Relaxed structures from a DFT study of antisite disorder in IrAl (Pm-3m); long-range order parameter 0.91, where 1 is ordered and 0 random

They can include metastable forms, forms that only their symmetry keeps from distorting, and reference structures, such as a clean host or a free molecule. Many lattices were held, and may come from another functional. Learned potentials proposed many of the starting structures, and made any amorphous part.

A periodic cell (106 Al and 106 Ir atoms), relaxed in PBEsol with the lattice free:
212
Lattice="0.0095 -12.0863 5.9691 3.0151 -6.0431 -11.9332 15.0135 3.0053 2.9759" pbc="T T T"
Al 4.588 -7.571 -10.452
Ir 2.897 -9.07 -9.03
Ir 6.022 -9.073 -8.96
Ir 11.986 -6.081 -8.988
Ir 9.025 -6.029 -8.965
Ir 6.06 -6.055 -8.89
Ir 3.167 -6.045 -8.933
Al 4.514 -13.608 -7.454
Al 4.504 -10.562 -7.478
Al 4.508 -7.624 -7.497
Al 7.561 -7.59 -7.485
Al 10.541 -7.573 -7.518
Al 13.442 -4.662 -7.516
Al 4.529 -4.478 -7.478
Al 7.552 -4.499 -7.494
Al 10.482 -4.544 -7.472
Al 16.554 -4.353 -7.519
Al 7.508 -10.585 -7.436
Al 10.548 -10.553 -7.444
Ir 13.832 -7.229 -7.183
Ir 3.049 -15.088 -5.957
Ir 6.025 -15.084 -5.963
Ir 3.026 -12.088 -5.956
Ir 6.012 -12.084 -5.965
Ir 9.019 -12.064 -5.955
Ir 12.028 -12.07 -5.968
Ir 3.015 -9.078 -5.969
Ir 12.034 -9.06 -5.986
Ir 6.004 -9.048 -5.969
Al 6.041 -6.051 -5.958
Ir 8.89 -6.047 -5.954
Ir 14.907 -3.234 -5.961
Ir 3.013 -3.025 -5.963
Ir 6.022 -3.04 -5.955
Ir 8.998 -3.002 -5.969
Ir 11.957 -3.028 -5.976
Ir 15.049 -9.242 -5.941
Ir 9.006 -9.087 -5.936
Ir 3.124 -6.01 -5.942
Ir 11.83 -6.038 -5.948
Al 15.175 -5.847 -5.83
Al 13.532 -7.574 -4.572
Al 16.509 -1.552 -4.603
Al 4.535 -16.603 -4.471
Al 7.513 -16.592 -4.458
Al 4.53 -13.587 -4.471
Al 7.522 -13.57 -4.475
Al 10.53 -13.571 -4.477
Al 13.516 -13.593 -4.491
Al 4.509 -10.577 -4.476
Al 7.52 -10.58 -4.471
Al 10.543 -10.568 -4.478
Al 13.51 -10.606 -4.475
Al 16.54 -10.634 -4.464
Al 16.563 -7.654 -4.462
Al 4.485 -7.613 -4.456
Al 7.537 -7.623 -4.45
Al 10.499 -7.594 -4.489
Al 1.508 -4.523 -4.495
Al 10.471 -4.545 -4.473
Al 13.487 -1.531 -4.479
Al 10.498 -16.558 -4.417
Al 4.527 -4.464 -4.436
Al 7.535 -4.485 -4.438
Al 13.378 -4.509 -4.424
Al 16.66 -4.408 -4.395
Al 10.492 -1.506 -4.418
Ir 6.014 -6.065 -3.065
Ir 15.05 -6.052 -3.116
Ir 14.91 -15.154 -3.003
Ir 3.058 -15.065 -2.981
Ir 6.04 -15.079 -2.983
Ir 9.015 -15.061 -2.981
Ir 11.996 -15.092 -2.975
Ir 3.022 -12.085 -2.987
Ir 6.027 -12.086 -2.986
Ir 9.021 -12.079 -2.977
Ir 12.011 -12.092 -2.976
Ir 14.983 -12.085 -2.978
Ir 6.007 -9.09 -2.979
Ir 9.025 -9.096 -2.964
Ir 12.029 -9.072 -2.99
Ir 15.03 -9.081 -2.986
Ir 3.003 -6.061 -3.018
Ir 9.018 -6.126 -2.998
Ir 12.027 -6.113 -2.998
Ir 9.026 -3.086 -2.971
Ir 3.029 -3.003 -2.975
Ir 11.975 -3.031 -2.963
Ir 15.023 -3.019 -2.999
Ir 3.018 -9.075 -2.912
Ir 6.024 -3.012 -2.847
Al 4.433 -4.634 -1.567
Ir 16.504 -13.697 -1.451
Al 4.52 -13.594 -1.473
Al 7.521 -13.582 -1.473
Al 10.521 -13.592 -1.479
Al 13.552 -13.628 -1.462
Al 1.492 -10.614 -1.514
Al 4.535 -10.623 -1.512
Al 7.512 -10.59 -1.478
Al 10.53 -10.586 -1.477
Al 13.513 -10.588 -1.501
Al 16.522 -10.622 -1.501
Al 7.477 -7.596 -1.484
Al 13.575 -7.574 -1.531
Al 16.526 -7.567 -1.505
Al 1.47 -7.513 -1.511
Al 4.548 -7.516 -1.516
Al 10.569 -4.673 -1.534
Al 7.585 -4.646 -1.545
Al 13.565 -4.575 -1.54
Al 16.526 -4.561 -1.528
Al 1.546 -4.53 -1.499
Al 1.546 -1.517 -1.476
Al 13.47 -1.524 -1.491
Al 4.505 -1.405 -1.502
Al 10.529 -7.589 -1.413
Al 7.674 -1.52 -1.377
Ir 10.427 -1.467 -1.286
Al 5.923 -3.178 -0.154
Ir 12.063 -3.198 -0.057
Ir 12.116 0.106 -0.055
Ir 3.02 -12.055 0.002
Ir 6.019 -12.1 0.006
Ir 9.016 -12.101 0.008
Ir 12.004 -12.11 0.003
Ir 14.986 -12.055 -0.001
Al 3.017 -9.051 0.002
Ir 5.924 -9.077 -0.001
Ir 8.967 -9.121 -0.005
Ir 12.082 -9.11 -0.016
Ir 15.045 -9.077 -0.009
Ir 8.913 -6.17 0
Ir 2.992 -6.094 0.004
Ir 12.162 -6.11 -0.019
Ir 15.072 -6.056 -0.024
Ir 5.983 -5.964 -0.004
Ir 9.173 -3.359 -0.025
Ir 3.123 -3.016 -0.003
Ir 15.053 -3.034 -0.036
Ir 0.106 -0.035 -0.016
Ir 3.028 0.024 0
Ir 15.068 -0.008 0.046
Ir 5.969 0.202 -0.009
Ir 8.864 0.237 0.014
Ir 7.309 -1.781 1.129
Al 10.393 -1.516 1.344
Al 13.437 -1.615 1.35
Al 13.507 1.599 1.447
Al 1.52 -13.612 1.489
Al 4.541 -13.606 1.499
Al 7.53 -13.61 1.539
Al 1.494 -10.605 1.513
Al 4.546 -10.621 1.525
Al 7.498 -10.584 1.488
Al 13.528 -10.609 1.499
Al 16.537 -10.6 1.488
Al 10.525 -10.54 1.499
Al 7.493 -7.575 1.492
Ir 10.539 -7.55 1.489
Al 13.536 -7.59 1.503
Al 1.456 -7.519 1.509
Al 4.542 -7.501 1.512
Al 10.561 -4.695 1.512
Al 1.528 -4.518 1.496
Al 7.535 -4.484 1.527
Al 13.56 -4.542 1.512
Al 4.619 -1.487 1.473
Al 10.481 1.494 1.465
Al 4.479 -4.571 1.552
Ir 12.135 -0.035 2.787
Ir 3.01 -9.052 2.913
Ir 11.984 -3.031 2.938
Ir 3.016 -12.079 2.971
Ir 6.032 -12.085 2.997
Ir 12.023 -12.079 2.983
Ir 15.048 -12.125 2.968
Ir 9 -12.039 2.983
Ir 8.963 -9.069 2.984
Ir 12.079 -9.099 3.004
Ir 15.053 -9.1 2.981
Ir 5.982 -9.046 2.975
Ir 2.985 -6.052 2.999
Ir 8.947 -6.052 3.007
Ir 12.11 -6.06 3.011
Ir 15.105 -6.068 2.984
Ir 0.009 -6.049 2.985
Ir 5.996 -6.042 3.005
Ir 9.037 -3.009 2.971
Ir 15.014 -2.945 2.974
Al 14.87 -0.076 2.955
Ir 5.993 -3.078 3.077
Al 10.52 -7.551 4.415
Al 10.507 -4.522 4.439
Al 1.539 -10.554 4.475
Al 10.508 -10.589 4.491
Al 13.577 -10.586 4.464
Al 4.491 -10.529 4.464
Al 7.473 -10.492 4.461
Al 13.548 -7.576 4.493
Al 4.495 -7.54 4.476
Al 7.495 -7.536 4.488
Al 13.532 -4.55 4.455
Al 13.372 -1.593 4.517
Ir 15.048 -9.07 5.97
Ir 5.983 -8.978 5.968
Ir 9.009 -8.979 5.963
Ir 12.023 -9.031 5.956
Ir 12.031 -6.098 5.969
Ir 15.03 -6.074 5.97
Al 13.509 -7.581 7.545

A periodic cell (106 Al and 106 Ir atoms), relaxed in PBEsol with the lattice free:
212
Lattice="-3.1266 11.7889 5.9038 3.1208 -5.8915 11.7988 15.5958 2.9387 -0.0016" pbc="T T T"
Al 4.691 1.525 1.437
Al 7.779 1.445 1.485
Al 1.577 1.536 1.514
Al 10.75 1.487 1.512
Al 7.851 4.415 1.46
Al 10.904 4.411 1.496
Al 14.027 4.358 1.455
Ir 6.199 -0.036 2.942
Ir 12.485 2.824 2.933
Ir 6.275 2.929 2.923
Ir 15.644 2.98 2.939
Ir 6.465 5.879 2.947
Ir 12.463 5.865 2.937
Ir 3.145 0.041 2.951
Ir 9.33 2.919 3.039
Ir -0.042 3.054 2.975
Ir 3.129 3.079 2.972
Al 0.096 5.829 3.03
Ir 9.431 5.877 2.955
Al 2.989 5.699 3.12
Al 4.712 7.368 4.328
Al 4.637 -1.494 4.41
Al 1.571 -1.423 4.397
Al 7.723 1.358 4.394
Al 10.896 1.432 4.446
Al 4.713 1.475 4.412
Al 14.129 1.545 4.439
Al 4.9 4.38 4.445
Al 7.828 4.427 4.414
Al 10.935 4.373 4.402
Al 14.018 4.402 4.393
Al -1.552 7.384 4.405
Al 7.88 7.383 4.435
Al 10.875 7.402 4.42
Al 13.887 7.356 4.424
Al 7.764 10.282 4.436
Al 1.565 1.572 4.467
Al 1.582 7.388 4.543
Al 10.872 10.501 4.467
Al 1.544 4.296 4.822
Ir 12.552 0.015 5.834
Ir 3.391 5.85 5.835
Ir 6.214 -0.075 5.895
Ir 9.335 0.011 5.924
Ir 15.616 0.031 5.888
Ir 3.101 0.057 5.887
Ir 6.428 2.893 5.912
Ir 12.46 2.916 5.878
Ir -0.272 2.987 5.934
Ir 3.407 2.986 5.935
Ir 15.622 3.009 5.908
Ir 9.37 5.835 5.906
Ir -0.217 5.858 5.865
Ir 6.367 5.914 5.902
Ir 12.347 5.867 5.883
Ir 0.094 8.822 5.923
Ir 3.15 8.817 5.903
Ir 6.233 8.812 5.905
Ir 9.335 8.887 5.904
Ir 12.371 8.88 5.856
Ir 6.15 11.743 5.936
Ir -2.939 11.788 5.911
Ir 0.067 11.847 5.902
Ir 3.14 11.806 5.883
Ir 12.729 11.84 5.873
Al 9.24 2.849 5.953
Ir 9.077 11.812 6.028
Al 10.977 13.302 7.176
Al 4.557 -1.458 7.349
Al 11.005 -1.42 7.348
Al 10.958 10.399 7.253
Al 7.775 -1.7 7.382
Al 1.544 -1.407 7.355
Al 4.754 1.44 7.387
Al 10.974 1.413 7.389
Al 14.071 1.508 7.365
Al 1.576 1.751 7.359
Al 4.88 4.439 7.397
Al 10.918 4.375 7.381
Al 13.946 4.393 7.369
Ir 1.585 4.451 7.394
Al 7.789 4.452 7.437
Al 1.594 7.134 7.381
Al 4.739 7.374 7.396
Al 7.841 7.393 7.393
Al 10.862 7.391 7.358
Al 13.836 7.383 7.354
Al -1.455 10.348 7.39
Al 1.582 10.29 7.356
Al 4.632 10.273 7.405
Al 7.685 10.269 7.408
Al 14.011 10.332 7.372
Al 7.736 1.31 7.453
Ir 5.934 -2.999 8.803
Ir 9.65 -2.979 8.809
Ir 6.195 -0.093 8.823
Ir 9.361 -0.056 8.837
Ir 15.615 0.006 8.84
Ir 3.054 0.062 8.819
Ir 9.351 2.89 8.769
Ir 3.378 3.012 8.829
Ir 15.605 3.005 8.821
Ir -0.248 5.865 8.812
Ir 9.371 5.886 8.841
Ir 15.36 5.959 8.794
Ir 0.001 8.83 8.835
Ir 12.363 8.871 8.831
Ir 9.372 8.961 8.842
Al 9.409 11.839 8.776
Ir 12.421 11.836 8.813
Ir 2.973 -2.928 8.86
Ir 12.551 0.025 8.854
Ir 6.35 2.905 8.889
Ir 12.463 2.931 8.916
Ir 3.384 5.869 8.852
Ir 6.356 5.923 8.911
Ir 12.356 5.871 8.857
Ir 3.103 8.791 8.858
Ir 6.238 8.828 8.895
Ir 6.173 11.756 8.904
Al 1.558 4.433 10.121
Al 7.806 -1.616 10.24
Al 1.561 1.605 10.246
Al 1.484 7.267 10.22
Al 4.594 -4.387 10.346
Al 4.552 -1.465 10.294
Al 10.97 -1.435 10.325
Al 14.041 -1.448 10.335
Al 10.872 1.427 10.29
Al 4.673 1.48 10.312
Al 14.129 1.477 10.28
Al 17.122 1.525 10.323
Al 10.837 4.37 10.302
Al 14.053 4.458 10.278
Al 7.896 7.39 10.311
Al 10.904 7.369 10.316
Al 13.913 7.356 10.328
Al 10.976 10.341 10.338
Al 13.978 10.332 10.291
Al 17.121 -1.609 10.396
Al 7.809 1.389 10.394
Al 7.844 4.37 10.361
Al 4.77 4.475 10.441
Al 4.634 10.193 10.413
Al 7.781 10.33 10.354
Al 4.688 7.354 10.516
Ir 6.117 -0.035 11.674
Ir 9.434 -2.96 11.773
Ir 15.383 -2.979 11.812
Ir 3.017 -2.94 11.811
Ir 6.202 -2.945 11.778
Ir 12.441 -2.92 11.82
Ir 3.054 0.032 11.833
Ir 9.43 -0.013 11.807
Ir 15.599 -0.011 11.794
Ir 12.543 0.098 11.794
Ir 6.272 2.924 11.829
Ir 9.397 2.895 11.814
Ir 3.125 2.977 11.788
Al 12.531 2.952 11.788
Ir 15.55 2.983 11.78
Ir 12.444 5.795 11.797
Ir -0.133 5.867 11.758
Ir 2.909 5.914 11.804
Ir 6.458 5.92 11.848
Ir 9.426 5.873 11.786
Ir 15.551 5.916 11.764
Ir 2.868 8.768 11.806
Ir 6.443 8.802 11.831
Ir 12.453 8.836 11.805
Ir -0.121 8.857 11.767
Ir 9.45 8.877 11.775
Al 4.635 -1.53 13.163
Al 7.835 -1.423 13.219
Al 1.538 1.513 13.244
Al 4.731 1.494 13.241
Al 1.51 4.398 13.222
Al 1.324 7.351 13.233
Al 10.941 1.456 13.271
Al 14.103 1.471 13.301
Al 17.086 1.498 13.263
Al 7.841 4.305 13.304
Al 10.879 4.4 13.292
Al 14.08 4.509 13.339
Al 4.659 4.624 13.282
Al 13.994 7.332 13.331
Ir 4.672 7.386 13.347
Al 7.982 7.371 13.257
Al 10.921 7.363 13.259
Al 10.954 10.347 13.275
Al 13.997 10.282 13.282
Ir 7.54 1.147 13.568
Ir 3.148 2.887 14.727
Ir 9.432 2.89 14.749
Ir 12.5 2.963 14.686
Ir 15.565 2.981 14.747
Ir 6.107 3.059 14.742
Ir 2.855 5.973 14.691
Ir 6.494 5.983 14.731
Ir 9.443 8.883 14.744
Ir -0.087 5.855 14.78
Ir 9.398 5.855 14.754
Ir 12.356 5.904 14.753
Ir 15.69 5.929 14.765
Ir 12.421 8.819 14.774
Ir 4.674 7.42 15.98
Al 4.662 4.571 16.142
Al 1.68 4.428 16.214
Al 7.792 4.368 16.207
Al 10.838 7.352 16.228
Al 7.883 7.37 16.254
Ir 13.99 7.281 16.403

A periodic cell (106 Al and 106 Ir atoms), relaxed in PBEsol with the lattice free:
212
Lattice="0.0027 -6.1824 11.8412 -8.8696 9.2943 5.9291 -11.8222 -9.2872 -2.9697" pbc="T T T"
Al -10.411 -7.841 -1.484
Al -13.272 -7.646 -1.486
Ir -11.771 -6.139 -0.058
Ir -11.91 -9.344 -0.005
Ir -8.842 -6.496 -0.046
Ir -14.729 -6.006 -0.024
Ir -5.926 -2.972 -0.005
Ir -8.783 -2.827 0.013
Ir -0.077 -0.069 0.037
Al -7.395 -4.715 1.233
Al -10.133 -4.689 1.318
Al -10.384 -7.821 1.449
Al -4.561 -4.855 1.36
Al -13.248 -4.601 1.432
Al -13.249 -7.639 1.463
Al -16.239 -4.54 1.49
Al -1.742 -1.566 1.539
Al -13.251 -1.522 1.453
Al -10.225 -1.411 1.458
Al -7.201 -1.446 1.554
Ir -4.415 -1.523 1.653
Ir -5.944 -6.406 2.946
Ir -8.853 -6.328 2.886
Ir -11.781 -6.096 2.908
Ir -5.892 -3.378 2.902
Ir -3.064 -3.42 2.913
Al -11.64 -3.122 2.907
Ir -11.782 -0.009 2.946
Ir -8.92 -9.405 2.991
Ir -11.841 -9.229 2.955
Ir -14.746 -6.038 2.966
Ir -17.774 -3.081 2.979
Ir -14.692 -3.075 2.961
Ir -8.876 -3.043 3
Ir -17.777 -0.157 2.973
Ir -14.752 -0.125 2.958
Ir -8.791 0.11 2.961
Ir -3.015 0.336 2.986
Ir -5.821 0.356 2.964
Ir -8.888 3.18 2.987
Ir -5.919 3.282 2.976
Al -7.41 -4.791 4.234
Al -13.255 -10.816 4.326
Ir -4.419 -1.536 4.313
Al -7.076 -1.443 4.312
Al -7.424 -7.873 4.428
Al -10.313 -7.743 4.415
Al -13.265 -7.637 4.427
Al -4.438 -4.851 4.352
Al -10.265 -4.775 4.372
Al -16.256 -4.556 4.447
Al -13.258 -1.571 4.448
Al -1.716 -1.545 4.414
Al -10.26 -1.42 4.387
Al -16.287 1.307 4.438
Al -13.287 1.439 4.435
Al -10.324 1.557 4.434
Al -13.277 -4.628 4.469
Al -19.316 -1.597 4.471
Al -16.269 -1.616 4.457
Al -7.367 1.663 4.457
Al -4.42 1.783 4.48
Al -13.549 4.574 4.452
Al -10.426 4.636 4.465
Al -7.437 4.722 4.475
Ir -10.666 -11.096 4.731
Al -8.788 -3.129 5.679
Ir -14.624 -9.282 5.846
Ir -5.946 -3.351 5.807
Ir -2.994 -3.357 5.814
Ir -11.689 -3.084 5.835
Ir -11.762 -9.06 5.94
Ir -8.773 -6.165 5.904
Ir -11.791 -6.098 5.926
Ir -17.793 -3.07 5.937
Ir -14.76 -3.101 5.932
Ir -17.8 -0.151 5.942
Ir -14.766 -0.16 5.948
Ir -11.782 -0.058 5.916
Ir -8.798 0.004 5.894
Ir -2.973 0.253 5.891
Ir -14.841 2.773 5.884
Ir -11.846 2.969 5.902
Ir -8.89 3.128 5.914
Ir -5.918 3.246 5.94
Ir -11.951 5.997 5.947
Ir -8.969 6.194 5.942
Ir -8.873 -9.291 5.959
Al -5.947 -6.174 5.973
Ir -14.791 -6.091 5.952
Ir -5.844 0.213 5.993
Al -11.957 -12.511 6.058
Al -4.284 -1.611 7.089
Al -7.375 -1.633 7.178
Al -1.536 -4.756 7.324
Al -10.253 -10.805 7.433
Al -13.242 -10.647 7.433
Al -13.312 -7.656 7.39
Al -7.408 -7.738 7.43
Al -10.302 -7.65 7.411
Al -16.272 -4.612 7.441
Al -13.274 -4.599 7.406
Al -10.312 -4.609 7.396
Al -16.305 -1.616 7.438
Al -13.265 -1.613 7.404
Al -10.294 -1.533 7.389
Al -16.303 1.346 7.422
Al -13.314 1.422 7.392
Al -10.318 1.492 7.384
Al -7.39 1.679 7.36
Al -10.394 4.557 7.391
Al -7.465 4.707 7.421
Al -4.443 -7.804 7.464
Al -7.375 -4.564 7.462
Al -4.394 -4.575 7.471
Al -19.33 -1.586 7.465
Al -4.398 1.694 7.464
Al -5.956 -0.162 8.603
Ir -11.797 -12.352 8.773
Ir -5.879 -6.08 8.831
Ir -8.841 -3.021 8.849
Ir -5.867 -2.861 8.827
Ir -8.737 -0.011 8.85
Ir -8.847 -12.649 8.907
Ir -14.763 -9.172 8.87
Ir -11.749 -9.178 8.918
Ir -17.729 -6.185 8.868
Ir -2.984 -6.196 8.907
Ir -14.765 -6.15 8.877
Ir -11.793 -6.102 8.893
Ir -8.837 -6.041 8.885
Ir -17.782 -3.115 8.92
Ir -14.78 -3.101 8.904
Ir -11.795 -3.074 8.891
Ir -2.814 -3.054 8.857
Ir -14.793 -0.123 8.911
Ir -11.812 -0.071 8.882
Ir -11.836 2.911 8.865
Ir -8.879 3.043 8.876
Ir -5.937 3.314 8.88
Ir -8.99 6.176 8.862
Ir -5.952 -9.081 8.98
Ir -8.826 -9.029 8.971
Ir -4.742 1.276 10.009
Al -10.103 -10.824 10.334
Al -13.199 -10.727 10.332
Al -16.244 -7.683 10.335
Al -19.227 -4.646 10.347
Al -4.423 -4.5 10.329
Al -4.363 -1.411 10.326
Al -7.303 1.544 10.331
Al -10.366 4.501 10.318
Ir -7.422 -10.86 10.389
Al -13.252 -7.686 10.352
Al -10.312 -7.602 10.396
Al -7.318 -7.514 10.432
Al -16.259 -4.666 10.369
Al -13.313 -4.625 10.369
Al -10.316 -4.56 10.378
Al -7.326 -4.517 10.351
Al -16.331 -1.6 10.45
Al -13.331 -1.586 10.419
Al -10.334 -1.515 10.372
Al -7.408 -1.501 10.417
Al -13.339 1.42 10.362
Al -10.344 1.481 10.36
Al -7.437 4.649 10.362
Al -4.418 -7.657 10.503
Al -1.56 -4.703 10.455
Ir -8.948 6.068 11.742
Ir -14.735 -9.209 11.838
Ir -17.748 -6.233 11.848
Ir -14.76 -6.207 11.843
Ir -11.8 -6.107 11.85
Ir -5.883 -2.929 11.82
Ir -2.908 -2.926 11.808
Ir -8.878 3.018 11.835
Ir -11.735 -9.215 11.915
Ir -8.824 -5.997 11.866
Ir -3.029 -5.991 11.91
Ir -5.853 -5.928 11.889
Ir -17.672 -3.218 11.901
Ir -14.773 -3.143 11.886
Ir -11.825 -3.062 11.867
Ir -8.866 -3.001 11.867
Ir -14.811 -0.04 11.908
Ir -11.854 -0.041 11.875
Ir -8.884 0.026 11.863
Ir -11.922 2.951 11.859
Ir -5.926 0.036 11.98
Al -16.254 -7.756 13.325
Al -16.252 -4.758 13.33
Al -13.299 -4.647 13.333
Al -7.366 -4.476 13.333
Al -4.398 -4.375 13.31
Al -4.395 -1.432 13.337
Al -19.193 -4.756 13.391
Al -10.335 -4.564 13.352
Al -13.42 -1.571 13.441
Al -10.394 -1.515 13.362
Al -7.417 -1.464 13.361
Al -10.388 1.535 13.37
Al -7.417 1.578 13.358
Al -16.289 -1.56 13.571
Ir -14.832 -3.343 14.849
Ir -11.857 -3.098 14.825
Ir -8.928 0.042 14.836
Ir -8.912 3.158 14.833
Ir -11.882 -0.022 14.858
Ir -5.931 0.06 14.858
Al -7.465 1.541 16.303
Al -10.475 1.544 16.376
